Relaxed structures from a DFT study of Zr on Al's site at the intrinsic stacking fault on (111) in AlSb (F-43m)

They can include metastable forms, forms that only their symmetry keeps from distorting, and reference structures, such as a clean host or a free molecule. Many lattices were held, and may come from another functional. Learned potentials proposed many of the starting structures, and made any amorphous part.

A periodic cell with the fault and a point defect at one site (95 Al, 96 Sb and 1 Zr atoms, charge +1), relaxed in r2SCAN:
192
Lattice="13.1117 -7.5701 0 0 15.1401 0 0 0 28.5801" pbc="T T T"
Al 10.915 -3.727 0
Al 4.426 -0.018 0.001
Al 10.883 3.747 0.001
Al 2.197 3.843 0.001
Al 8.686 7.551 0
Al 2.229 11.317 0
Sb 6.555 -3.784 2.666
Sb 10.919 -3.779 2.67
Sb 4.38 0.005 2.671
Sb 8.742 0 2.667
Sb 2.194 3.791 2.671
Sb 6.558 3.786 2.666
Sb 10.926 3.775 2.671
Sb 0.001 7.568 2.666
Sb 4.371 7.57 2.667
Sb 8.733 7.575 2.67
Sb 2.187 11.345 2.67
Sb 0.001 0.001 2.799
Al 8.735 -5.042 3.568
Al 2.231 -1.288 3.595
Al 6.564 -1.264 3.568
Al 10.927 -1.254 3.568
Al 4.378 2.528 3.569
Al 8.736 2.519 3.568
Al 0.001 2.576 3.595
Al 2.187 6.316 3.568
Al 6.55 6.306 3.568
Al 10.882 6.283 3.595
Al 0.001 10.086 3.568
Al 4.377 10.09 3.568
Sb 8.739 -5.045 6.238
Sb 6.558 -1.262 6.239
Sb 10.926 -1.26 6.239
Sb 4.373 2.525 6.238
Sb 8.74 2.522 6.239
Sb 2.186 6.311 6.239
Sb 6.554 6.308 6.239
Sb 0 10.091 6.238
Sb 4.372 10.092 6.239
Sb 2.194 -1.267 6.259
Sb 0 2.533 6.259
Sb 10.918 6.304 6.259
Al 10.922 -6.305 7.132
Al 4.383 -2.53 7.14
Al 8.743 -2.522 7.131
Al 2.191 1.265 7.132
Al 6.557 1.26 7.131
Al 10.926 1.262 7.131
Al 4.37 5.048 7.131
Al 8.73 5.04 7.14
Al 0.001 5.06 7.14
Al 2.187 8.833 7.131
Al 6.556 8.83 7.131
Al 0 12.611 7.132
Sb 10.926 -6.308 9.802
Sb 4.373 -2.525 9.808
Sb 8.741 -2.523 9.801
Sb 2.186 1.262 9.802
Sb 6.556 1.262 9.801
Sb 10.926 1.262 9.801
Sb 4.371 5.047 9.801
Sb 8.738 5.045 9.808
Sb 0 5.05 9.808
Sb 2.185 8.832 9.801
Sb 6.556 8.832 9.801
Sb 0 12.617 9.802
Al 6.559 -3.786 10.7
Al 10.926 -3.784 10.697
Al 0 0 10.696
Al 4.372 0.001 10.697
Al 8.741 0 10.697
Al 2.186 3.786 10.697
Al 6.553 3.784 10.7
Al 10.926 3.784 10.697
Al 0 7.574 10.7
Al 4.371 7.57 10.697
Al 8.74 7.571 10.697
Al 2.186 11.354 10.697
Sb 6.556 -3.785 13.383
Sb 10.925 -3.785 13.381
Sb -0.001 0 13.38
Sb 4.37 0.001 13.381
Sb 8.741 0 13.381
Sb 2.185 3.785 13.381
Sb 6.554 3.785 13.383
Sb 10.926 3.785 13.381
Sb -0.001 7.572 13.383
Sb 4.37 7.57 13.381
Sb 8.74 7.571 13.381
Sb 2.184 11.355 13.381
Al 10.926 -6.308 14.277
Al 4.369 -2.523 14.275
Al 8.741 -2.523 14.278
Al 2.184 1.262 14.277
Al 6.555 1.261 14.277
Al 10.925 1.262 14.278
Al -0.001 5.047 14.274
Al 4.369 5.047 14.277
Al 8.741 5.047 14.274
Al 2.185 8.832 14.277
Al 6.555 8.831 14.278
Al -0.001 12.617 14.277
Sb 10.926 -6.308 16.963
Sb 4.369 -2.522 16.96
Sb 8.741 -2.522 16.963
Sb 2.185 1.262 16.963
Sb 6.556 1.262 16.963
Sb 10.926 1.262 16.963
Sb 0 5.047 16.96
Sb 4.37 5.048 16.963
Sb 8.742 5.048 16.96
Sb 2.185 8.832 16.963
Sb 6.555 8.832 16.963
Sb 0 12.618 16.963
Al 6.554 -3.783 17.847
Al 10.926 -3.784 17.849
Al 4.371 0.001 17.849
Al 2.185 3.786 17.849
Al 6.557 3.787 17.847
Al 10.926 3.786 17.849
Al 0 7.569 17.847
Al 8.741 7.571 17.849
Al 2.186 11.356 17.849
Al 0 0.001 17.851
Al 8.741 0.001 17.852
Al 4.37 7.571 17.852
Sb 6.551 -3.781 20.523
Sb 10.925 -3.782 20.525
Sb 0 0.001 20.528
Sb 4.372 0.001 20.525
Sb 8.741 0.001 20.529
Sb 2.185 3.787 20.525
Sb 6.56 3.788 20.523
Sb 10.925 3.785 20.525
Sb 0 7.566 20.523
Sb 4.37 7.571 20.529
Sb 8.739 7.571 20.525
Sb 2.186 11.355 20.525
Al 8.737 -5.043 21.399
Al 2.187 -1.262 21.406
Al 6.556 -1.26 21.413
Al 10.926 -1.26 21.413
Al 0 2.526 21.406
Al 4.375 2.527 21.399
Al 8.741 2.524 21.413
Al 2.186 6.31 21.413
Al 6.555 6.31 21.413
Al 10.924 6.308 21.406
Al 0 10.09 21.399
Al 4.37 10.094 21.413
Sb 8.724 -5.036 24.078
Sb 2.194 -1.266 24.088
Sb 6.557 -1.261 24.093
Sb 10.926 -1.26 24.093
Sb 0 2.534 24.088
Sb 4.387 2.534 24.077
Sb 8.74 2.523 24.093
Sb 2.186 6.311 24.093
Sb 6.554 6.309 24.093
Sb 10.917 6.304 24.088
Sb 0 10.075 24.077
Sb 4.371 10.093 24.093
Al 10.913 -6.3 24.928
Al 2.198 1.27 24.928
Al 0 12.602 24.928
Al 4.379 -2.527 24.983
Al 8.743 -2.518 24.983
Al 6.558 1.259 24.984
Al 10.922 1.262 24.984
Al 8.733 5.042 24.983
Al 0 5.057 24.983
Al 4.369 5.051 24.984
Al 2.19 8.832 24.984
Al 6.553 8.829 24.984
Sb 10.816 -6.244 27.623
Sb 2.296 1.326 27.623
Sb 0 12.49 27.623
Sb 4.378 -2.527 27.662
Sb 8.727 -2.51 27.663
Sb 10.924 1.243 27.663
Sb 6.574 1.268 27.663
Sb 8.733 5.042 27.662
Sb 0 5.056 27.662
Sb 4.385 5.059 27.663
Sb 2.19 8.813 27.663
Sb 6.538 8.839 27.663
Al 6.559 -3.786 28.574
Zr -0.001 0 28.565
Al 8.742 0.001 28.575
Al 6.553 3.783 28.574
Al 0.001 7.575 28.574
Al 4.371 7.57 28.575
